Relaxed surfaces of SiTe4Cs4 (P-43m)

Miller indices refer to the conventional cell with roughly a = 7.5 Å. A slab's termination, or an adsorbate's site, needn't be the most stable one. Unless it was free, the lattice is the bulk crystal's, which may come from another functional.

A (100) slab (8 Cs, 2 Si and 8 Te atoms), relaxed in r2SCAN:
18
Lattice="7.5763 0 0 0 7.5763 0 0 0 28.3002" pbc="T T F"
Cs 2.235 2.235 8.272
Cs 5.342 5.342 8.272
Te 6.128 1.449 8.856
Te 1.449 6.128 8.856
Si 0 0 10.356
Te 1.47 1.47 11.849
Te 6.106 6.106 11.849
Cs 5.408 2.168 12.525
Cs 2.168 5.408 12.525
Cs 2.168 2.168 15.775
Cs 5.408 5.408 15.775
Te 6.106 1.47 16.452
Te 1.47 6.106 16.452
Si 0 0 17.945
Te 1.449 1.449 19.444
Te 6.128 6.128 19.444
Cs 5.342 2.235 20.028
Cs 2.235 5.342 20.028

A (310) slab (20 Cs, 5 Si and 20 Te atoms), relaxed in r2SCAN:
45
Lattice="7.5763 0 0 0 23.9584 0 0 0 31.458" pbc="T T F"
Cs 5.017 20.267 8.233
Te 1.239 19.895 8.948
Cs 2.107 16.211 9.621
Te 5.993 17.107 10
Cs 5.303 13.315 10.786
Si 7.459 18.999 10.875
Te 1.434 12.824 11.55
Te 6.041 20.907 11.787
Cs 2.303 9.186 12.16
Cs 2.178 21.663 12.246
Te 6.172 10.051 12.553
Te 1.385 18.091 12.751
Cs 5.491 6.236 13.063
Si 0.026 11.93 13.466
Cs 5.349 17.716 13.678
Te 1.607 5.679 13.824
Te 6.122 13.781 14.413
Cs 2.443 2.071 14.496
Te 6.312 2.936 14.741
Cs 2.17 14.715 14.761
Cs 5.542 22.988 15.144
Te 1.557 11.054 15.328
Si 0.161 4.792 15.729
Te 1.557 22.488 16.13
Cs 5.542 10.554 16.314
Te 6.312 6.648 16.717
Cs 2.17 18.827 16.697
Cs 2.443 7.513 16.962
Te 6.122 19.761 17.045
Te 1.607 3.904 17.634
Cs 5.349 15.826 17.78
Si 0.026 21.612 17.992
Cs 5.491 3.348 18.395
Te 1.385 15.451 18.707
Te 6.172 23.491 18.905
Cs 2.178 11.878 19.213
Cs 2.303 0.397 19.298
Te 6.041 12.635 19.671
Te 1.434 20.718 19.908
Si 7.459 14.543 20.584
Cs 5.303 20.227 20.672
Te 5.993 16.435 21.459
Cs 2.107 17.331 21.837
Te 1.239 13.647 22.51
Cs 5.017 13.275 23.225

A (210) slab (16 Cs, 4 Si and 16 Te atoms), relaxed in r2SCAN:
36
Lattice="7.5763 0 0 0 16.9412 0 0 0 32.3727" pbc="T T F"
Cs 5.06 14.294 8.253
Te 1.281 14.025 9.016
Cs 2.154 10.473 10.193
Te 6.035 11.41 10.438
Si 7.5 13.404 11.048
Te 6.082 15.421 11.685
Cs 5.363 7.773 11.759
Cs 2.222 16.23 12.031
Te 1.493 7.413 12.613
Te 1.424 12.764 13.032
Cs 2.387 3.933 13.766
Te 6.239 4.792 13.97
Cs 5.386 12.52 14.001
Si 0.066 6.791 14.623
Cs 5.552 0.964 14.759
Te 6.154 8.751 15.292
Cs 2.207 9.726 15.521
Te 1.58 0.583 15.763
Te 1.58 6.193 16.609
Cs 2.207 13.992 16.852
Te 6.154 14.967 17.081
Cs 5.552 5.812 17.614
Si 0.066 16.927 17.75
Te 6.239 1.984 18.403
Cs 5.386 11.198 18.372
Cs 2.387 2.844 18.606
Te 1.424 10.954 19.341
Te 1.493 16.305 19.76
Cs 2.222 7.488 20.342
Cs 5.363 15.944 20.613
Te 6.082 8.297 20.687
Si 7.5 10.314 21.325
Te 6.035 12.308 21.934
Cs 2.154 13.245 22.179
Te 1.281 9.692 23.357
Cs 5.06 9.424 24.12

A (110) slab (12 Cs, 3 Si and 12 Te atoms), relaxed in r2SCAN:
27
Lattice="7.5763 0 0 0 10.7145 0 0 0 33.2378" pbc="T T F"
Cs 5.121 0 8.347
Te 1.343 0 9.174
Si 7.545 0 11.289
Te 6.113 2.102 11.295
Te 6.113 8.612 11.295
Cs 2.25 2.992 11.386
Cs 2.25 7.722 11.386
Te 1.458 0 13.388
Cs 5.495 5.357 13.485
Cs 5.417 0 14.363
Te 1.536 5.357 14.542
Cs 2.22 2.29 16.619
Te 6.152 3.282 16.619
Si 0.043 5.357 16.619
Te 6.152 7.433 16.619
Cs 2.22 8.425 16.619
Te 1.536 5.357 18.696
Cs 5.417 0 18.875
Te 1.458 0 19.85
Cs 5.495 5.357 19.753
Si 7.545 0 21.948
Te 6.113 2.102 21.943
Cs 2.25 2.992 21.852
Cs 2.25 7.722 21.852
Te 6.113 8.612 21.943
Te 1.343 0 24.064
Cs 5.121 0 24.89
